Relaxed structures from a DFT study of CH3N(C)CH2CN(CH3)CH3 adsorbed on Ni(111)

They can include metastable forms and reference structures, such as a clean host or a free molecule. Learned potentials proposed many of the starting structures, and made any amorphous part.

A slab (C6H11N2Ni64, net moment 37.3 μB), relaxed in rev-vdW-DF2 with the first 32 atoms held:
83
Lattice="9.8909 0 0 -4.9455 8.5658 0 0 0 22.5" pbc="T T F"
Ni 0 0 6
Ni 2.473 0 6
Ni 4.946 0 6
Ni 7.418 0 6
Ni -1.236 2.141 6
Ni 1.236 2.141 6
Ni 3.709 2.141 6
Ni 6.182 2.141 6
Ni -2.473 4.283 6
Ni 0 4.283 6
Ni 2.473 4.283 6
Ni 4.946 4.283 6
Ni -3.709 6.424 6
Ni -1.236 6.424 6
Ni 1.236 6.424 6
Ni 3.709 6.424 6
Ni 0 1.428 8.019
Ni 2.473 1.428 8.019
Ni 4.946 1.428 8.019
Ni 7.418 1.428 8.019
Ni -1.236 3.569 8.019
Ni 1.236 3.569 8.019
Ni 3.709 3.569 8.019
Ni 6.182 3.569 8.019
Ni -2.473 5.71 8.019
Ni 0 5.71 8.019
Ni 2.473 5.71 8.019
Ni 4.946 5.71 8.019
Ni -3.709 7.852 8.019
Ni -1.236 7.852 8.019
Ni 1.236 7.852 8.019
Ni 3.709 7.852 8.019
Ni 6.18 0.718 10.025
Ni 0.005 2.85 10.022
Ni 2.486 2.85 10.026
Ni 7.416 2.849 10.018
Ni 4.95 2.86 10.05
Ni -1.239 4.99 10.026
Ni 1.249 4.991 10.03
Ni 3.735 4.988 10.045
Ni 6.184 5.001 10.017
Ni -2.468 7.14 10.036
Ni 0.008 7.141 10.017
Ni 2.478 7.138 10.014
Ni 4.948 7.146 10.037
Ni 1.245 0.697 10.063
Ni 3.697 0.705 10.066
Ni 8.674 0.705 10.052
Ni 7.399 0.001 12.013
Ni 3.716 2.134 12.047
Ni 6.187 2.114 12.03
Ni -1.239 2.158 12.014
Ni 1.257 2.171 12.001
Ni 0.021 4.277 12.025
Ni 2.491 4.277 12.036
Ni -1.161 6.413 11.989
Ni 1.245 6.418 12.025
Ni 3.66 6.42 11.989
Ni 0.012 8.563 12.037
Ni 9.844 0.047 12.143
Ni -2.442 4.26 12.052
Ni -3.716 6.478 12.088
Ni 4.966 4.28 12.173
Ni -2.439 8.533 12.201
C 6.27 5.046 13.267
C -3.356 7.618 13.618
N -4.543 8.374 14.087
H 1.5 1.609 14.321
H 4.122 6.653 14.336
H -1.651 6.627 14.532
N 6.556 5.356 14.559
C -2.748 6.705 14.695
C 0.744 1.023 14.864
C 4.356 7.59 14.863
H -0.165 1.628 14.995
H 3.438 8.187 14.954
H 6.449 3.394 15.252
H -1.829 4.154 15.437
C 6.971 4.327 15.502
H -2.916 7.075 15.723
H 1.147 0.743 15.857
H 4.741 7.356 15.873
H 6.712 4.634 16.526

A slab (C6H11N2Ni64, net moment 37.5 μB), relaxed in rev-vdW-DF2 with the first 32 atoms held:
83
Lattice="9.8909 0 0 -4.9455 8.5658 0 0 0 22.5" pbc="T T F"
Ni 0 0 6
Ni 2.473 0 6
Ni 4.946 0 6
Ni 7.418 0 6
Ni -1.236 2.141 6
Ni 1.236 2.141 6
Ni 3.709 2.141 6
Ni 6.182 2.141 6
Ni -2.473 4.283 6
Ni 0 4.283 6
Ni 2.473 4.283 6
Ni 4.946 4.283 6
Ni -3.709 6.424 6
Ni -1.236 6.424 6
Ni 1.236 6.424 6
Ni 3.709 6.424 6
Ni 0 1.428 8.019
Ni 2.473 1.428 8.019
Ni 4.946 1.428 8.019
Ni 7.418 1.428 8.019
Ni -1.236 3.569 8.019
Ni 1.236 3.569 8.019
Ni 3.709 3.569 8.019
Ni 6.182 3.569 8.019
Ni -2.473 5.71 8.019
Ni 0 5.71 8.019
Ni 2.473 5.71 8.019
Ni 4.946 5.71 8.019
Ni -3.709 7.852 8.019
Ni -1.236 7.852 8.019
Ni 1.236 7.852 8.019
Ni 3.709 7.852 8.019
Ni 1.249 0.71 10.03
Ni 3.716 0.726 10.043
Ni 6.191 0.721 10.039
Ni 8.667 0.707 10.022
Ni 2.504 2.844 10.039
Ni 7.415 2.844 10.046
Ni 0.018 2.855 10.023
Ni -1.238 4.992 10.02
Ni 1.242 4.996 10.005
Ni 3.724 4.99 10.02
Ni -2.473 7.134 10.035
Ni 0.003 7.137 10.015
Ni 2.479 7.131 10.022
Ni 4.949 7.128 10.038
Ni 4.957 2.852 10.074
Ni 6.163 4.98 10.066
Ni 0.033 0.007 12.033
Ni 2.489 0.002 12.038
Ni -1.184 2.131 12.011
Ni 1.258 2.135 12.029
Ni -2.439 4.292 12.002
Ni 0.001 4.279 12.017
Ni 2.424 4.284 11.999
Ni -3.679 6.43 12.036
Ni -1.229 6.415 12.028
Ni 1.222 6.436 12.007
Ni 0.002 8.527 11.993
Ni 2.507 8.555 12.006
Ni 6.262 2.092 12.134
Ni 3.715 6.485 12.089
Ni 3.75 2.111 12.193
Ni 4.94 4.242 12.275
C 3.591 5.117 13.249
C 4.685 2.914 13.678
N 5.912 2.216 14.104
H 4.921 0.355 14.333
H 6.987 4.025 14.372
N 3.338 4.745 14.521
H 6.61 0.41 14.941
C 5.666 0.969 14.863
H 7.854 2.534 14.862
C 6.88 3.045 14.862
C 3.849 3.428 14.865
H 2.094 6.357 14.94
H 3 2.752 15.087
H 1.36 4.758 15.268
C 2.291 5.349 15.329
H 4.461 3.505 15.784
H 5.295 1.203 15.879
H 6.545 3.188 15.906
H 2.619 5.412 16.378

A slab (C6H11N2Ni64, net moment 37.4 μB), relaxed in rev-vdW-DF2 with the first 32 atoms held:
83
Lattice="9.8909 0 0 -4.9455 8.5658 0 0 0 22.5" pbc="T T F"
Ni 0 0 6
Ni 2.473 0 6
Ni 4.946 0 6
Ni 7.418 0 6
Ni -1.236 2.141 6
Ni 1.236 2.141 6
Ni 3.709 2.141 6
Ni 6.182 2.141 6
Ni -2.473 4.283 6
Ni 0 4.283 6
Ni 2.473 4.283 6
Ni 4.946 4.283 6
Ni -3.709 6.424 6
Ni -1.236 6.424 6
Ni 1.236 6.424 6
Ni 3.709 6.424 6
Ni 0 1.428 8.019
Ni 2.473 1.428 8.019
Ni 4.946 1.428 8.019
Ni 7.418 1.428 8.019
Ni -1.236 3.569 8.019
Ni 1.236 3.569 8.019
Ni 3.709 3.569 8.019
Ni 6.182 3.569 8.019
Ni -2.473 5.71 8.019
Ni 0 5.71 8.019
Ni 2.473 5.71 8.019
Ni 4.946 5.71 8.019
Ni -3.709 7.852 8.019
Ni -1.236 7.852 8.019
Ni 1.236 7.852 8.019
Ni 3.709 7.852 8.019
Ni 1.255 0.708 10.043
Ni 8.65 0.716 10.027
Ni 2.48 2.846 10.017
Ni 4.954 2.842 10.024
Ni -0.003 2.857 10.022
Ni 7.419 2.852 10.033
Ni 1.239 4.988 10.008
Ni 3.716 4.993 10.026
Ni 6.192 4.992 10.022
Ni 2.481 7.142 10.01
Ni 4.953 7.142 10.017
Ni 3.721 0.692 10.075
Ni 6.172 0.699 10.06
Ni -1.232 5.017 10.055
Ni -2.46 7.146 10.051
Ni -0.003 7.136 10.051
Ni -0.008 0.012 12.001
Ni -1.23 2.157 12.027
Ni 1.224 2.171 12.008
Ni 3.721 2.167 11.999
Ni 6.184 2.158 12.034
Ni -2.462 4.286 12.037
Ni 0.008 4.293 12.023
Ni 2.485 4.275 12.015
Ni 4.955 4.272 12.029
Ni 1.289 6.383 12.011
Ni 3.748 6.403 12.014
Ni 6.163 6.394 11.994
Ni 2.406 0.032 12.131
Ni 7.491 0.017 12.1
Ni -1.258 6.429 12.19
Ni -0.012 8.524 12.276
C 1.415 7.81 13.266
C -1.041 7.641 13.675
N -2.257 8.361 14.098
H -3.381 6.576 14.328
H 3.723 1.627 14.366
N 1.212 7.405 14.537
C 2.926 1.047 14.855
H 1.999 1.638 14.855
C -0.185 7.171 14.865
C -3.219 7.529 14.856
H -4.174 8.071 14.929
H 3.228 7.141 14.97
H -0.336 6.092 15.072
H 2.217 5.697 15.276
C 2.256 6.799 15.347
H -0.439 7.724 15.789
H 3.217 0.828 15.9
H -2.834 7.325 15.874
H 2.137 7.102 16.399

A slab (C6H11N2Ni64, net moment 36.7 μB), relaxed in rev-vdW-DF2 with the first 32 atoms held:
83
Lattice="9.8909 0 0 -4.9455 8.5658 0 0 0 22.5" pbc="T T F"
Ni 0 0 6
Ni 2.473 0 6
Ni 4.946 0 6
Ni 7.418 0 6
Ni -1.236 2.141 6
Ni 1.236 2.141 6
Ni 3.709 2.141 6
Ni 6.182 2.141 6
Ni -2.473 4.283 6
Ni 0 4.283 6
Ni 2.473 4.283 6
Ni 4.946 4.283 6
Ni -3.709 6.424 6
Ni -1.236 6.424 6
Ni 1.236 6.424 6
Ni 3.709 6.424 6
Ni 0 1.428 8.019
Ni 2.473 1.428 8.019
Ni 4.946 1.428 8.019
Ni 7.418 1.428 8.019
Ni -1.236 3.569 8.019
Ni 1.236 3.569 8.019
Ni 3.709 3.569 8.019
Ni 6.182 3.569 8.019
Ni -2.473 5.71 8.019
Ni 0 5.71 8.019
Ni 2.473 5.71 8.019
Ni 4.946 5.71 8.019
Ni -3.709 7.852 8.019
Ni -1.236 7.852 8.019
Ni 1.236 7.852 8.019
Ni 3.709 7.852 8.019
Ni 1.236 0.704 10.047
Ni 3.71 0.709 10.042
Ni 6.189 0.709 10.029
Ni 0.005 2.848 10.02
Ni 7.422 2.843 10.024
Ni 2.48 2.856 10.025
Ni 4.953 2.856 10.033
Ni -1.23 4.974 9.995
Ni 3.717 4.997 10.029
Ni 6.191 5.013 10.049
Ni -2.484 7.15 10.006
Ni 0.01 7.143 9.999
Ni 8.679 0.69 10.07
Ni 1.24 5.014 10.061
Ni 2.466 7.133 10.052
Ni 4.954 7.137 10.07
Ni -1.256 6.361 11.934
Ni 7.43 0.01 12.03
Ni 6.182 2.146 12.034
Ni 8.651 2.144 12.025
Ni 1.253 2.165 11.998
Ni 3.715 2.155 12.025
Ni 0 4.245 12.017
Ni 2.477 4.292 12.04
Ni 4.956 4.299 12.035
Ni 7.415 4.252 12.02
Ni 3.681 6.402 12.018
Ni 4.953 0.029 12.081
Ni -2.459 8.56 12.1
Ni 9.88 0.003 12.189
Ni -3.652 6.429 12.167
Ni 1.201 6.437 12.211
C -0.229 7.13 13.23
C -3.11 7.622 13.606
N -4.359 8.261 14.116
H 1.518 1.589 14.348
H 4.54 6.409 14.397
N -0.725 7.179 14.482
C -2.176 7.187 14.747
C 0.787 0.956 14.874
H -0.174 1.486 14.931
C 4.67 7.364 14.925
H -2.457 6.158 15.061
H 3.689 7.844 15.055
H 1.165 6.942 15.321
C 0.116 6.815 15.615
H -2.324 7.841 15.627
H 1.147 0.75 15.9
H -0.046 5.76 15.902
H 5.123 7.184 15.919
H -0.111 7.462 16.477

A slab (C6H11N2Ni64, net moment 37.3 μB), relaxed in rev-vdW-DF2 with the first 32 atoms held:
83
Lattice="9.8909 0 0 -4.9455 8.5658 0 0 0 22.5" pbc="T T F"
Ni 0 0 6
Ni 2.473 0 6
Ni 4.946 0 6
Ni 7.418 0 6
Ni -1.236 2.141 6
Ni 1.236 2.141 6
Ni 3.709 2.141 6
Ni 6.182 2.141 6
Ni -2.473 4.283 6
Ni 0 4.283 6
Ni 2.473 4.283 6
Ni 4.946 4.283 6
Ni -3.709 6.424 6
Ni -1.236 6.424 6
Ni 1.236 6.424 6
Ni 3.709 6.424 6
Ni 0 1.428 8.019
Ni 2.473 1.428 8.019
Ni 4.946 1.428 8.019
Ni 7.418 1.428 8.019
Ni -1.236 3.569 8.019
Ni 1.236 3.569 8.019
Ni 3.709 3.569 8.019
Ni 6.182 3.569 8.019
Ni -2.473 5.71 8.019
Ni 0 5.71 8.019
Ni 2.473 5.71 8.019
Ni 4.946 5.71 8.019
Ni -3.709 7.852 8.019
Ni -1.236 7.852 8.019
Ni 1.236 7.852 8.019
Ni 3.709 7.852 8.019
Ni 1.246 0.705 10.026
Ni 3.72 0.71 10.034
Ni 8.662 0.719 10.043
Ni -0.007 2.842 10.046
Ni 4.969 2.845 10.042
Ni 7.429 2.841 10.042
Ni 2.484 2.852 10.028
Ni -1.231 4.995 10.038
Ni 1.242 4.996 10.017
Ni 3.717 4.995 10.011
Ni 6.197 4.99 10.02
Ni -2.461 7.131 10.033
Ni 2.472 7.14 10.019
Ni 4.95 7.132 10.021
Ni 6.183 0.728 10.057
Ni -0.007 7.132 10.061
Ni 2.492 0.022 12.034
Ni 4.956 0 12.05
Ni 1.275 2.13 12.015
Ni 3.722 2.136 12.038
Ni 0.069 4.284 11.992
Ni 2.486 4.284 12.024
Ni 4.894 4.284 11.985
Ni 1.24 6.418 12.033
Ni 3.714 6.421 12.016
Ni -4.921 8.539 12.013
Ni 2.472 8.529 12
Ni -1.173 2.089 12.137
Ni -2.438 4.227 12.097
Ni -3.708 6.442 12.06
Ni 6.182 2.164 12.194
Ni -1.239 6.426 12.19
C -2.539 5.652 13.285
C 7.088 3.079 13.618
N 8.275 2.324 14.086
H 7.183 0.519 14.316
H -0.393 4.047 14.336
H 5.376 4.058 14.53
N -2.836 5.334 14.572
C 6.472 3.983 14.698
C 7.936 1.107 14.862
C -0.625 3.108 14.862
H 8.846 0.505 14.993
H 0.294 2.513 14.952
H -2.754 7.294 15.279
H 5.524 6.525 15.425
C -3.276 6.357 15.512
H 6.636 3.607 15.725
H 7.529 1.385 15.853
H -1.01 3.34 15.873
H -3.038 6.045 16.54
